Relaxed structures from a DFT study of Hf(NEt2)4 adsorbed on amorphous SiO2 with 4.1 OH per nm²

They can include metastable forms and reference structures, such as a clean host or a free molecule. Learned potentials proposed many of the starting structures, and made any amorphous part.

A slab (C16H64HfN4O120Si58), relaxed in r2SCAN+rVV10 with the first 68 atoms held:
263
Lattice="16.9037 0 0 -0.0083 17.1644 0 0 0 35" pbc="T T F"
H 10.616 1.342 5
H 2.16 9.924 5
H 2.668 0.668 5.221
H 15.612 7.37 5.189
H 7.798 8.538 5.236
H 11.116 9.251 5.221
H 7.156 15.953 5.189
H 16.245 17.12 5.236
O 8.445 7.943 5.618
O 16.893 16.526 5.618
O 2.127 1.013 5.933
O 10.575 9.595 5.933
O 16.772 5.327 6.092
O 8.316 13.909 6.092
H 2.018 3.974 6.212
H 10.465 12.556 6.212
Si 10.798 1.415 6.449
Si 15.903 6.655 6.436
Si 2.342 9.997 6.449
Si 7.447 15.237 6.436
O 12.301 2.023 6.744
Si 9.534 8.569 6.654
O 3.845 10.605 6.744
Si 1.078 17.151 6.654
H 5.013 0.811 6.884
H 13.46 9.393 6.884
Si 1.007 4.649 7.027
Si 9.455 13.231 7.027
O 9.667 2.399 7.086
O 14.518 6.223 7.147
O 2.218 8.501 7.092
O 1.211 10.981 7.086
O 6.062 14.805 7.147
O 10.665 17.083 7.092
O 10.306 7.273 7.21
O 1.85 15.855 7.21
O 16.693 7.598 7.481
O 8.237 16.18 7.481
O 14.925 2.126 7.704
O 6.469 10.708 7.704
O 0.374 0.865 7.784
O 1.732 5.891 7.81
O 8.822 9.447 7.784
O 10.179 14.474 7.81
O 10.386 4.781 7.875
O 1.93 13.363 7.875
Si 13.327 1.973 8
O 0.263 3.551 7.951
Si 1.32 7.47 7.968
Si 4.871 10.555 8
O 8.71 12.133 7.951
Si 9.767 16.052 7.968
Si 16.445 2.143 8.301
Si 9.608 3.451 8.312
Si 10.825 6.255 8.346
Si 7.989 10.725 8.301
Si 1.152 12.034 8.312
Si 2.369 14.837 8.346
O 13.062 0.506 8.647
O 4.606 9.089 8.647
O 8.096 3.811 8.835
O 16.543 12.393 8.835
O 12.956 3.131 9.101
O 4.5 11.713 9.101
O 10.351 2.717 9.562
O 1.894 11.3 9.562
O 10.039 6.651 9.685
O 1.583 15.233 9.685
Si 5.178 0.87 8.327
Si 13.624 9.451 8.33
O 6.311 1.992 8.462
O 14.755 10.577 8.463
O 12.415 6.218 8.658
Si 14.004 6.529 8.668
O 3.959 14.796 8.659
Si 5.548 15.107 8.67
O 14.199 8.091 8.984
O 5.732 16.673 8.99
O 3.828 1.254 9.139
O 12.277 9.812 9.16
O 1.255 7.876 9.536
O 9.704 16.444 9.54
Si 7.001 2.901 9.572
Si 15.447 11.483 9.576
O 14.888 5.777 9.814
O 6.436 14.351 9.812
O 16.481 1.983 9.902
O 8.036 10.555 9.901
Si 13.194 0.098 10.216
Si 4.748 8.678 10.216
O 5.829 3.785 10.268
O 14.271 12.346 10.288
O 2.096 2.566 10.505
O 6.163 7.99 10.51
O 14.604 16.576 10.498
Si 3.249 1.439 10.64
O 7.902 1.989 10.578
O 16.356 10.575 10.581
O 10.562 11.101 10.55
Si 13.17 3.005 10.704
O 3.53 7.759 10.714
Si 11.722 9.977 10.675
Si 4.72 11.581 10.702
O 8.609 12.954 10.739
O 11.977 16.337 10.723
O 0.144 4.388 10.772
Si 9.465 2.353 10.91
Si 0.554 2.813 10.902
Si 1.01 10.951 10.911
Si 9.015 11.379 10.905
O 14.647 3.518 11.044
Si 15.512 4.879 11.015
Si 1.961 8.106 10.966
O 6.196 12.09 11.048
Si 7.076 13.443 11
Si 10.404 16.663 10.978
O 13.115 1.448 11.103
Si 10.061 7.345 11.144
O 4.665 10.026 11.104
Si 1.599 15.948 11.131
O 2.696 0.001 11.181
O 11.186 8.532 11.223
O 8.634 8.04 11.378
O 0.164 16.619 11.365
O 10.182 1.036 11.49
O 1.738 9.638 11.493
O 4.405 2.066 11.626
Si 5.177 3.501 11.729
O 12.179 3.775 11.724
O 12.896 10.585 11.65
O 3.717 12.346 11.713
Si 7.102 7.875 11.82
Si 13.635 12.042 11.756
O 0.924 12.271 11.836
Si 15.538 16.45 11.807
O 9.378 3.661 11.851
H 5.626 16.738 11.971
O 1.425 7.181 12.173
O 9.877 15.729 12.179
O 4.151 4.612 12.333
O 10.214 6.18 12.267
O 1.779 14.795 12.265
O 0.387 2.232 12.391
O 6.808 6.385 12.375
O 8.812 10.834 12.401
O 12.598 13.134 12.368
O 15.248 14.957 12.351
O 15.416 5.444 12.527
O 7.006 13.994 12.516
O 6.472 3.647 12.715
O 14.943 12.218 12.725
O 15.271 0.496 12.879
O 6.817 9.09 12.885
Si 1.24 13.412 12.94
H 4.816 15.48 12.93
C 5.165 16.513 12.937
Si 9.687 4.802 12.957
H 4.295 17.155 13.048
Si 12.217 3.672 13.375
Si 6.849 5.105 13.373
Si 3.759 12.247 13.361
Si 15.303 13.688 13.362
H 13.06 1.602 13.454
Si 16.194 1.734 13.461
H 4.582 10.165 13.517
Si 7.736 10.312 13.485
Si 1.919 7.257 13.733
O 12.343 2.116 13.845
O 15.278 3.011 13.815
Si 4.116 5.276 13.837
O 3.471 6.742 13.765
O 11.872 15.201 13.824
Si 10.346 15.784 13.758
O 10.819 4.226 13.938
Si 14.956 4.621 13.879
O 8.371 5.025 13.887
O 3.854 10.699 13.859
O 6.87 11.611 13.897
O 2.368 12.826 13.92
O 4.902 13.213 13.919
Si 6.521 13.217 13.886
O 16.831 13.64 13.874
Si 12.568 13.766 13.892
H 7.058 16.169 13.891
H 6.48 0.64 14.046
O 13.344 4.65 13.954
H 10.946 0.805 14.085
H 2.387 9.434 14.134
C 6.151 16.749 14.07
O 10.32 0.115 14.352
O 5.638 5.351 14.431
O 1.781 8.718 14.377
O 14.114 13.938 14.436
O 1.045 6.218 14.63
O 0.146 1.214 14.735
H 8.524 14.585 14.662
O 9.487 14.81 14.692
O 3.145 4.416 14.825
O 8.488 9.669 14.767
H 4.904 1.949 14.898
H 1.555 5.443 14.921
O 11.794 12.759 14.91
H 3.392 3.523 15.087
H 16.379 5.806 15.072
O 7.124 13.993 15.126
H 3.609 16.983 15.139
O 15.543 5.313 15.19
H 9.119 10.225 15.229
H 12.363 12.146 15.38
N 5.625 16.393 15.376
H 16.585 0.817 15.473
C 4.481 0.009 15.796
C 4.709 1.519 15.886
H 3.491 14.599 15.856
H 7.763 0.705 16.088
H 3.822 1.992 16.323
H 5.561 1.751 16.528
H 10.031 11.943 16.502
H 3.223 12.984 16.453
H 8.947 14.132 16.629
H 8.834 16.594 16.645
H 7.542 12.231 16.691
C 3.444 14.01 16.774
Hf 6.362 15.113 16.788
H 4.166 16.818 16.786
C 8.415 0.405 16.908
H 9.257 1.097 16.935
H 1.371 14.508 17.086
H 9.246 10.607 17.391
C 9.487 11.672 17.412
N 4.757 14.07 17.406
H 5.318 11.399 17.515
C 8.204 12.482 17.52
N 8.405 13.954 17.478
C 2.305 14.515 17.652
H 2.498 15.535 17.991
H 3.662 11.524 18.107
C 7.674 0.384 18.236
C 4.702 11.747 18.347
H 10.154 11.831 18.26
N 6.655 16.507 18.303
H 7.232 1.379 18.395
H 7.675 12.235 18.442
H 2.158 13.889 18.534
H 10.236 14.024 18.548
H 9.345 15.532 18.45
C 4.911 13.239 18.591
C 9.233 14.46 18.603
H 4.131 0.433 18.842
H 5.924 13.399 18.988
H 8.397 0.258 19.064
H 4.963 11.174 19.239
H 4.238 13.572 19.395
H 5.362 1.525 19.479
C 5.901 16.576 19.546
C 4.892 0.551 19.615
H 5.365 15.633 19.695
C 8.626 14.203 19.967
H 7.615 14.606 20.021
H 8.598 13.142 20.218
H 6.596 16.675 20.399
H 4.39 0.557 20.586
H 9.226 14.701 20.729

A slab (C16H64HfN4O120Si58), relaxed in r2SCAN+rVV10 with the first 68 atoms held:
263
Lattice="16.9037 0 0 -0.0083 17.1644 0 0 0 35" pbc="T T F"
H 10.616 1.342 5
H 2.16 9.924 5
H 2.668 0.668 5.221
H 15.612 7.37 5.189
H 7.798 8.538 5.236
H 11.116 9.251 5.221
H 7.156 15.953 5.189
H 16.245 17.12 5.236
O 8.445 7.943 5.618
O 16.893 16.526 5.618
O 2.127 1.013 5.933
O 10.575 9.595 5.933
O 16.772 5.327 6.092
O 8.316 13.909 6.092
H 2.018 3.974 6.212
H 10.465 12.556 6.212
Si 10.798 1.415 6.449
Si 15.903 6.655 6.436
Si 2.342 9.997 6.449
Si 7.447 15.237 6.436
O 12.301 2.023 6.744
Si 9.534 8.569 6.654
O 3.845 10.605 6.744
Si 1.078 17.151 6.654
H 5.013 0.811 6.884
H 13.46 9.393 6.884
Si 1.007 4.649 7.027
Si 9.455 13.231 7.027
O 9.667 2.399 7.086
O 14.518 6.223 7.147
O 2.218 8.501 7.092
O 1.211 10.981 7.086
O 6.062 14.805 7.147
O 10.665 17.083 7.092
O 10.306 7.273 7.21
O 1.85 15.855 7.21
O 16.693 7.598 7.481
O 8.237 16.18 7.481
O 14.925 2.126 7.704
O 6.469 10.708 7.704
O 0.374 0.865 7.784
O 1.732 5.891 7.81
O 8.822 9.447 7.784
O 10.179 14.474 7.81
O 10.386 4.781 7.875
O 1.93 13.363 7.875
Si 13.327 1.973 8
O 0.263 3.551 7.951
Si 1.32 7.47 7.968
Si 4.871 10.555 8
O 8.71 12.133 7.951
Si 9.767 16.052 7.968
Si 16.445 2.143 8.301
Si 9.608 3.451 8.312
Si 10.825 6.255 8.346
Si 7.989 10.725 8.301
Si 1.152 12.034 8.312
Si 2.369 14.837 8.346
O 13.062 0.506 8.647
O 4.606 9.089 8.647
O 8.096 3.811 8.835
O 16.543 12.393 8.835
O 12.956 3.131 9.101
O 4.5 11.713 9.101
O 10.351 2.717 9.562
O 1.894 11.3 9.562
O 10.039 6.651 9.685
O 1.583 15.233 9.685
Si 5.178 0.866 8.327
Si 13.619 9.45 8.332
O 6.317 1.985 8.449
O 14.753 10.574 8.463
O 12.416 6.213 8.659
Si 14.005 6.526 8.669
O 3.959 14.798 8.662
Si 5.551 15.108 8.665
O 14.193 8.09 8.988
O 5.736 16.671 8.989
O 3.833 1.239 9.154
O 12.273 9.818 9.162
O 1.257 7.87 9.538
O 9.701 16.456 9.536
Si 7.002 2.892 9.565
Si 15.448 11.48 9.573
O 14.9 5.773 9.809
O 6.466 14.355 9.781
O 16.492 1.978 9.903
O 8.038 10.553 9.905
Si 13.205 0.095 10.213
Si 4.754 8.682 10.217
O 5.814 3.751 10.265
O 14.27 12.348 10.28
O 2.114 2.529 10.543
O 6.171 7.995 10.505
O 14.611 16.566 10.5
O 7.907 1.982 10.571
O 16.355 10.573 10.579
O 10.549 11.092 10.574
Si 3.271 1.399 10.666
Si 13.175 3 10.702
O 3.537 7.757 10.713
Si 11.714 9.975 10.678
Si 4.72 11.584 10.706
O 11.979 16.34 10.712
O 0.157 4.373 10.774
O 8.611 12.939 10.794
Si 9.463 2.363 10.906
Si 0.568 2.797 10.909
Si 1.011 10.944 10.911
Si 8.999 11.353 10.948
O 14.65 3.516 11.04
Si 15.524 4.872 11.008
Si 1.969 8.101 10.965
O 6.199 12.103 11.01
Si 7.075 13.453 10.985
Si 10.411 16.687 10.961
O 13.13 1.443 11.103
Si 10.065 7.339 11.147
O 4.662 10.03 11.104
Si 1.606 15.929 11.141
O 11.192 8.525 11.223
O 2.724 17.121 11.215
O 8.634 8.012 11.388
O 0.174 16.612 11.374
O 10.198 1.053 11.487
O 1.738 9.632 11.49
O 4.443 2.001 11.649
O 12.893 10.588 11.648
Si 5.189 3.454 11.735
O 12.172 3.758 11.718
Si 13.633 12.042 11.745
O 3.74 12.354 11.74
O 9.371 3.672 11.839
Si 7.097 7.877 11.827
O 0.925 12.254 11.849
Si 15.546 16.444 11.811
O 1.436 7.178 12.175
O 9.877 15.768 12.173
O 4.135 4.538 12.343
O 10.243 6.175 12.269
O 1.767 14.77 12.269
O 0.386 2.224 12.401
O 6.77 6.387 12.38
O 8.817 10.793 12.442
O 12.59 13.134 12.36
O 15.244 14.954 12.364
O 15.424 5.438 12.521
O 6.94 14.058 12.48
O 6.492 3.639 12.7
O 14.936 12.216 12.717
O 15.273 0.489 12.883
O 6.822 9.083 12.885
Si 9.687 4.805 12.95
Si 1.236 13.393 12.956
Si 12.208 3.656 13.367
Si 6.842 5.1 13.364
Si 3.771 12.276 13.392
Si 15.298 13.677 13.368
H 13.04 1.579 13.45
Si 16.191 1.727 13.468
Si 7.719 10.311 13.549
H 4.672 10.236 13.621
Si 1.939 7.254 13.732
O 6.753 11.614 13.736
O 11.945 15.329 13.733
Si 10.4 15.868 13.721
O 12.329 2.101 13.844
O 15.277 3.006 13.818
Si 4.104 5.226 13.834
O 3.476 6.698 13.763
Si 6.488 13.219 13.819
Si 12.564 13.853 13.837
O 10.808 4.204 13.932
O 13.342 4.631 13.932
Si 14.954 4.615 13.869
O 8.368 5.04 13.868
O 3.894 10.733 13.902
O 2.362 12.818 13.941
O 16.821 13.622 13.884
O 4.879 13.29 13.959
H 10.903 0.88 14.128
H 11.579 8.846 14.109
H 2.461 9.428 14.132
H 13.222 10.713 14.324
O 10.289 0.165 14.36
O 5.625 5.302 14.428
O 1.844 8.719 14.371
O 14.088 13.923 14.428
O 1.039 6.243 14.639
H 10.774 10.323 14.562
O 9.529 14.845 14.644
O 0.143 1.215 14.744
O 3.115 4.385 14.826
H 3.167 3.428 14.875
H 1.537 5.462 14.931
C 11.471 9.565 14.935
O 8.36 9.892 14.924
O 11.572 13.047 14.856
H 10.047 14.066 14.914
H 7.97 14.412 14.945
H 12.912 7.242 14.989
H 16.36 5.822 15.065
H 6.141 8.127 15.072
H 11.779 12.128 15.062
O 7.163 13.88 15.113
O 15.531 5.317 15.18
H 11.386 6.396 15.234
C 12.845 10.186 15.205
H 13.591 9.427 15.443
H 16.584 0.85 15.5
C 12.231 6.856 15.749
H 4.671 8.031 16.049
C 5.732 8.289 16.069
N 10.884 8.939 16.112
H 12.823 10.871 16.062
H 8.415 12.039 16.151
H 9.517 5.642 16.334
H 12.77 6.074 16.287
H 5.8 9.355 16.295
H 6.348 11.268 16.387
H 7.922 4.978 16.679
C 11.757 7.932 16.712
H 6.312 6.388 16.811
Hf 9.02 9.37 16.836
C 8.822 5.392 17.136
C 6.454 7.438 17.094
N 8.268 11.636 17.076
H 8.79 14.418 17.146
N 7.879 7.717 17.243
H 12.633 8.405 17.181
C 6.795 11.717 17.275
H 6.479 12.762 17.278
H 11.209 7.462 17.53
H 9.274 4.608 17.749
H 10.104 12.329 17.758
C 8.518 6.622 17.981
C 9.054 12.448 18.041
H 5.959 7.55 18.076
C 8.7 13.924 18.113
H 11.565 10.299 18.215
H 9.447 6.988 18.424
C 6.324 11.008 18.527
H 7.688 14.09 18.482
H 6.655 9.966 18.559
H 5.233 11.011 18.554
H 7.875 6.339 18.83
N 9.745 9.512 18.817
H 9.385 14.415 18.805
H 8.955 11.973 19.015
C 11.049 10.074 19.154
H 6.68 11.5 19.432
H 12.036 8.177 19.56
H 8.046 8.69 19.69
H 10.954 11.038 19.683
C 9.026 9.056 20.005
C 11.95 9.171 20
H 12.951 9.603 20.064
H 9.534 8.185 20.45
H 8.29 10.967 20.77
H 11.577 9.056 21.019
C 8.833 10.087 21.118
H 9.783 10.427 21.532
H 8.258 9.645 21.935

A slab (H24O120Si58), relaxed in r2SCAN+rVV10 with the first 68 atoms held:
202
Lattice="16.9037 0 0 -0.0083 17.1644 0 0 0 28" pbc="T T F"
H 10.616 1.342 5
H 2.16 9.924 5
H 2.668 0.668 5.221
H 15.612 7.37 5.189
H 7.798 8.538 5.236
H 11.116 9.251 5.221
H 7.156 15.953 5.189
H 16.245 17.12 5.236
O 8.445 7.943 5.618
O 16.893 16.526 5.618
O 2.127 1.013 5.933
O 10.575 9.595 5.933
O 16.772 5.327 6.092
O 8.316 13.909 6.092
H 2.018 3.974 6.212
H 10.465 12.556 6.212
Si 10.798 1.415 6.449
Si 15.903 6.655 6.436
Si 2.342 9.997 6.449
Si 7.447 15.237 6.436
O 12.301 2.023 6.744
Si 9.534 8.569 6.654
O 3.845 10.605 6.744
Si 1.078 17.151 6.654
H 5.013 0.811 6.884
H 13.46 9.393 6.884
Si 1.007 4.649 7.027
Si 9.455 13.231 7.027
O 9.667 2.399 7.086
O 14.518 6.223 7.147
O 2.218 8.501 7.092
O 1.211 10.981 7.086
O 6.062 14.805 7.147
O 10.665 17.083 7.092
O 10.306 7.273 7.21
O 1.85 15.855 7.21
O 16.693 7.598 7.481
O 8.237 16.18 7.481
O 14.925 2.126 7.704
O 6.469 10.708 7.704
O 0.374 0.865 7.784
O 1.732 5.891 7.81
O 8.822 9.447 7.784
O 10.179 14.474 7.81
O 10.386 4.781 7.875
O 1.93 13.363 7.875
Si 13.327 1.973 8
O 0.263 3.551 7.951
Si 1.32 7.47 7.968
Si 4.871 10.555 8
O 8.71 12.133 7.951
Si 9.767 16.052 7.968
Si 16.445 2.143 8.301
Si 9.608 3.451 8.312
Si 10.825 6.255 8.346
Si 7.989 10.725 8.301
Si 1.152 12.034 8.312
Si 2.369 14.837 8.346
O 13.062 0.506 8.647
O 4.606 9.089 8.647
O 8.096 3.811 8.835
O 16.543 12.393 8.835
O 12.956 3.131 9.101
O 4.5 11.713 9.101
O 10.351 2.717 9.562
O 1.894 11.3 9.562
O 10.039 6.651 9.685
O 1.583 15.233 9.685
Si 5.178 0.865 8.329
Si 13.625 9.447 8.329
O 6.314 1.987 8.454
O 14.761 10.569 8.455
O 12.416 6.215 8.66
Si 14.006 6.524 8.67
O 3.959 14.797 8.66
Si 5.55 15.106 8.67
O 14.195 8.088 8.988
O 5.739 16.67 8.988
O 3.832 1.235 9.157
O 12.279 9.817 9.158
O 1.255 7.872 9.536
O 9.703 16.454 9.536
Si 7.003 2.893 9.568
Si 15.45 11.475 9.569
O 14.9 5.772 9.81
O 6.444 14.354 9.809
O 16.493 1.977 9.902
O 8.037 10.559 9.902
Si 13.202 0.097 10.215
Si 4.746 8.68 10.215
O 5.819 3.755 10.273
O 14.267 12.337 10.274
O 2.111 2.527 10.548
O 6.161 7.988 10.501
O 10.559 11.109 10.548
O 14.609 16.569 10.5
O 7.909 1.986 10.574
O 16.356 10.568 10.574
Si 3.268 1.398 10.669
Si 13.174 3.002 10.704
O 3.531 7.757 10.714
Si 11.716 9.979 10.669
Si 4.718 11.585 10.704
O 11.979 16.339 10.715
O 0.157 4.373 10.775
O 8.605 12.955 10.775
Si 9.466 2.362 10.91
Si 0.564 2.796 10.913
Si 1.009 10.944 10.91
Si 9.012 11.378 10.913
O 14.653 3.512 11.033
Si 15.523 4.87 11.011
Si 1.962 8.1 10.966
O 6.197 12.095 11.033
Si 7.067 13.453 11.01
Si 10.409 16.682 10.966
O 13.122 1.446 11.103
Si 10.058 7.345 11.142
O 4.666 10.028 11.104
Si 1.603 15.928 11.142
O 11.177 8.538 11.218
O 2.721 17.12 11.218
O 8.627 8.028 11.374
O 0.17 16.61 11.374
O 10.194 1.049 11.49
O 1.738 9.632 11.489
O 4.439 2.003 11.651
Si 5.187 3.455 11.74
O 12.181 3.77 11.725
O 12.887 10.585 11.651
Si 13.634 12.036 11.741
O 3.725 12.352 11.725
O 9.374 3.671 11.847
Si 7.094 7.861 11.813
O 0.918 12.254 11.847
Si 15.542 16.442 11.812
O 1.427 7.173 12.171
O 9.875 15.755 12.171
O 4.14 4.548 12.342
O 10.219 6.185 12.268
O 12.587 13.129 12.344
O 1.763 14.768 12.268
O 0.376 2.225 12.404
O 6.791 6.371 12.363
O 8.824 10.807 12.404
O 15.239 14.952 12.362
O 15.419 5.434 12.523
O 6.963 14.018 12.523
O 6.486 3.631 12.713
O 14.934 12.213 12.713
O 15.269 0.485 12.884
O 6.814 9.069 12.885
Si 9.684 4.809 12.956
Si 1.228 13.392 12.956
Si 12.211 3.673 13.377
Si 6.843 5.093 13.366
Si 3.755 12.256 13.377
Si 15.291 13.675 13.366
H 13.037 1.596 13.477
Si 16.178 1.729 13.47
H 4.583 10.18 13.479
Si 7.722 10.313 13.47
Si 1.927 7.251 13.73
Si 10.374 15.833 13.73
O 15.25 3.002 13.806
Si 4.104 5.241 13.832
O 3.471 6.71 13.758
O 6.793 11.586 13.805
Si 12.553 13.823 13.833
O 11.919 15.293 13.758
O 12.318 2.118 13.853
O 10.813 4.23 13.937
Si 14.95 4.616 13.875
O 8.366 5.038 13.882
O 3.863 10.701 13.853
O 2.357 12.813 13.936
O 4.881 13.239 13.95
Si 6.493 13.2 13.875
O 16.814 13.621 13.882
O 13.337 4.655 13.95
H 10.875 0.848 14.131
H 2.421 9.431 14.131
O 10.266 0.132 14.367
O 5.628 5.33 14.421
O 1.811 8.715 14.366
O 14.076 13.913 14.422
O 1.04 6.227 14.632
O 9.487 14.808 14.632
O 0.128 1.228 14.751
O 3.125 4.396 14.828
O 8.575 9.815 14.753
O 11.574 12.979 14.83
H 3.197 3.442 14.904
H 1.544 5.453 14.929
H 11.649 12.026 14.91
H 9.992 14.034 14.93
H 16.373 5.806 15.069
H 7.917 14.388 15.069
O 15.547 5.297 15.186
O 7.091 13.88 15.185
H 16.57 0.891 15.52
H 8.112 9.496 15.528

The free adsorbate (C16H40HfN4), relaxed in r2SCAN+rVV10:
61
C16H40HfN4
Hf -0.051 -0.031 -0.123
C 3.03 0.16 2.602
C 1.522 -0.069 2.678
N 0.772 0.61 1.633
C 0.565 2.036 1.883
C -0.462 2.352 2.968
H 3.427 -0.214 1.655
H 3.279 1.221 2.671
H 3.543 -0.356 3.417
H 1.324 -1.142 2.61
H 1.162 0.235 3.67
H 1.519 2.528 2.122
H 0.229 2.507 0.95
H -1.448 1.99 2.677
H -0.198 1.893 3.923
H -0.528 3.431 3.128
C 2.61 2.334 -0.864
C 2.228 1.401 -1.997
N 1.016 0.652 -1.728
C 0.464 0.036 -2.931
C 1.311 -1.079 -3.537
H 3.545 2.849 -1.092
H 2.741 1.78 0.068
H 1.836 3.087 -0.704
H 2.087 1.991 -2.917
H 3.075 0.727 -2.201
H 0.279 0.815 -3.69
H -0.528 -0.377 -2.695
H 1.466 -1.872 -2.803
H 2.286 -0.711 -3.858
H 0.814 -1.509 -4.41
C 1.222 -3.539 1.273
C 1.219 -2.563 0.099
N -0.097 -2.069 -0.276
C -0.997 -3.12 -0.706
C -2.142 -2.608 -1.565
H 0.671 -3.128 2.122
H 0.745 -4.48 0.994
H 2.242 -3.764 1.592
H 1.714 -3.046 -0.762
H 1.864 -1.701 0.353
H -1.413 -3.663 0.158
H -0.43 -3.869 -1.282
H -1.77 -2.21 -2.511
H -2.839 -3.417 -1.791
H -2.69 -1.81 -1.063
C -2.662 -0.557 1.69
C -3.004 0.515 0.665
N -1.944 0.737 -0.306
C -2.367 1.616 -1.388
C -2.566 3.073 -0.976
H -2.5 -1.527 1.216
H -3.474 -0.664 2.411
H -1.757 -0.299 2.248
H -3.924 0.219 0.131
H -3.259 1.443 1.2
H -3.305 1.235 -1.827
H -1.615 1.584 -2.181
H -2.848 3.68 -1.839
H -1.641 3.479 -0.56
H -3.351 3.18 -0.226
